Computed properties of Na2SrSiSe4 (I-42m)

This crystal was modelled from Na2BaSiSe4 (I-42m; itself a constructed crystal) by replacing Ba by Sr.

Method
We optimised the atoms and lattice with plane-wave HSE06 in VASP, keeping the symmetry. We then ran MS2 (GPAW) on the result. For comparison we relaxed it with r2SCAN (VASP) and the machine-learned potential PET-OMat-S.

Computing times, on virtual CPUs of a shared Intel Xeon server
Method | k-points | One run
HSE06 (VASP) | 3×3×3 | not given
r2SCAN (VASP) | 5×5×5 | not given
MS2 (GPAW) | 5×5×5 | 3.5 min on 2 CPUs
MVS (VASP) | 5×5×5 | not given
HSE12s (VASP) | 3×3×3 | not given
PET-OMat-S | n/a | under 1 s on 1 CPU
One run is the wall time to compute the 8-atom cell from scratch, at fixed geometry with those k-points, plus any analysis of its bands, orbitals and charges, which differs between methods. Semilocal runs correct the energies, forces and stresses of HSE06 (VASP) for a coarse k-mesh, and a single run's time leaves them out.

A machine-learned potential finds that this structure, once disturbed, distorts and gains at least 12 meV per atom. The HSE06 k-mesh is coarse, which can put its gap about 0.05 eV off.

Properties
Band gap (eV): HSE06 gives 3.18, r2SCAN gives 2.78, MS2 gives 2.87
Formation energy (eV/atom): HSE06 gives −1.264, r2SCAN gives −1.327, PET-OMat-S gives −1.127
Volume per atom (Å³): HSE06 gives 27.18, r2SCAN gives 26.96, PET-OMat-S gives 27.81
Harmonic-mean electron mass (m_e): r2SCAN gives 0.458
Harmonic-mean hole mass (m_e): r2SCAN gives 1.00
Highest TO phonon at Γ (cm⁻¹): PET-OMat-S gives 391

In HSE06 the gap is indirect. Local-orbital WC in the program SIESTA disagrees on the harmonic-mean electron mass, giving 0.211 m_e. PBEsol in the program GPAW disagrees on the harmonic-mean electron mass, giving 0.216 m_e.

Stability
At 0 K, PBEsol in the program GPAW finds it unstable against strain.

Structure
Tetragonal, I-42m (No. 121), with a = 7.506 Å, c = 7.719 Å
Na 4d (0, 1/2, 1/4)
Si 2b (0, 0, 1/2)
Se 8i (0.176, 0.176, 0.332)
Sr 2a (0, 0, 0)

Na has 4 Se at 2.84 Å; Sr has 8 Se at 3.17 to 3.67 Å; Si has 4 Se at 2.28 Å.